Relaxed structures from a DFT study of SiF4 adsorbed on bare monoclinic ZrO2(-111)

They can include metastable forms and reference structures, such as a clean host or a free molecule. Learned potentials proposed many of the starting structures, and made any amorphous part.

A slab (F4O72SiZr36), relaxed in r2SCAN+rVV10 with the first 36 atoms held:
113
Lattice="11.9703 0 0 -4.9808 11.1149 0 0 0 26" pbc="T T F"
O 8.003 3.232 5
O 2.352 6.937 5
O -3.298 10.642 5
O 10.682 0.442 5.446
O 5.032 4.147 5.446
O -0.619 7.852 5.446
O 4.436 0.532 5.537
O -1.214 4.237 5.537
O 5.106 7.942 5.537
O 8.232 0.659 5.926
Zr 9.528 2.347 5.899
O 2.582 4.364 5.926
Zr 3.877 6.052 5.899
O -3.069 8.069 5.926
Zr -1.773 9.757 5.899
O 1.8 2.027 6.142
O 8.12 5.732 6.142
O 2.47 9.437 6.142
Zr 3.832 2.599 6.155
Zr -1.819 6.304 6.155
Zr 4.501 10.009 6.155
Zr 6.307 0.128 6.431
Zr 0.589 0.353 6.428
Zr 0.657 3.833 6.431
Zr 6.909 4.058 6.428
Zr 6.976 7.538 6.431
Zr 1.258 7.763 6.428
O 5.876 2.143 6.948
O 0.226 5.848 6.948
O 6.546 9.553 6.948
O -0.562 2.257 7.149
O 5.758 5.962 7.149
O 0.108 9.667 7.149
O 8.593 3.098 7.498
O 2.943 6.803 7.498
O -2.708 10.508 7.498
O 3.774 2.962 8.143
O -1.867 6.693 8.128
O 4.446 10.378 8.138
O 6.696 0.214 8.514
O 1.048 3.922 8.511
O 7.369 7.632 8.511
O 0.244 0.313 8.73
O 6.565 4.012 8.744
O 0.91 7.724 8.735
Zr 5.539 2.078 9.047
Zr 6.209 9.478 9.046
O -1.407 4.175 9.148
Zr -0.101 5.776 9.062
O 4.25 0.47 9.189
O 4.921 7.885 9.178
Zr -0.277 2.306 9.281
Zr 6.045 6.012 9.301
Zr 0.389 9.705 9.311
Zr 8.621 3.62 9.518
Zr 2.961 7.291 9.495
Zr -2.688 11.037 9.498
O 9.746 1.728 9.623
O 4.105 5.426 9.601
O -1.543 9.14 9.657
Zr 8.454 0.144 9.752
Zr 2.79 3.855 9.781
Zr -2.845 7.532 9.753
O 1.773 1.907 10.073
O 8.095 5.609 10.074
O 2.463 9.298 10.077
O 7.298 1.977 10.302
O 1.663 5.693 10.287
O -3.997 9.41 10.294
O -1.173 6.551 10.644
O 4.561 2.924 10.679
O 5.235 10.354 10.661
O -0.236 2.898 11.288
O 6.098 6.566 11.32
O 0.494 10.333 11.339
O 8.92 3.647 11.646
O 3.33 7.376 11.603
O -2.354 11.097 11.629
O 8.112 0.031 11.865
O 2.465 3.808 11.885
O -3.155 7.501 11.881
O 0.788 7.691 12.125
Zr 2.231 9.133 12.254
Zr 1.428 1.916 12.364
Zr 7.696 2.054 12.378
Zr 7.772 5.559 12.371
Zr -3.622 9.505 12.364
Zr 2.063 5.854 12.465
O 0.242 0.216 12.574
O 6.572 3.856 12.632
Zr -1.117 7.046 12.626
Zr 5.208 10.746 12.635
Zr 4.543 3.329 12.65
Zr -0.607 11.036 12.809
Zr -1.187 3.618 12.889
O 0.139 5.332 12.907
O 6.473 8.986 12.946
O 5.808 1.478 13.004
Zr 5.144 7.246 12.955
O 9.575 1.676 13.246
O 4.075 5.31 13.153
O -1.717 9.191 13.248
O 3.318 1.76 13.325
O -2.326 5.461 13.334
O 4.027 9.196 13.312
O 0.331 2.71 13.791
O 6.697 6.373 13.813
F 2.404 7.179 14.029
O 0.953 9.834 13.955
F -0.206 7.58 14.842
Si 0.477 8.987 15.22
F -0.64 9.802 15.977
F 1.595 8.676 16.263
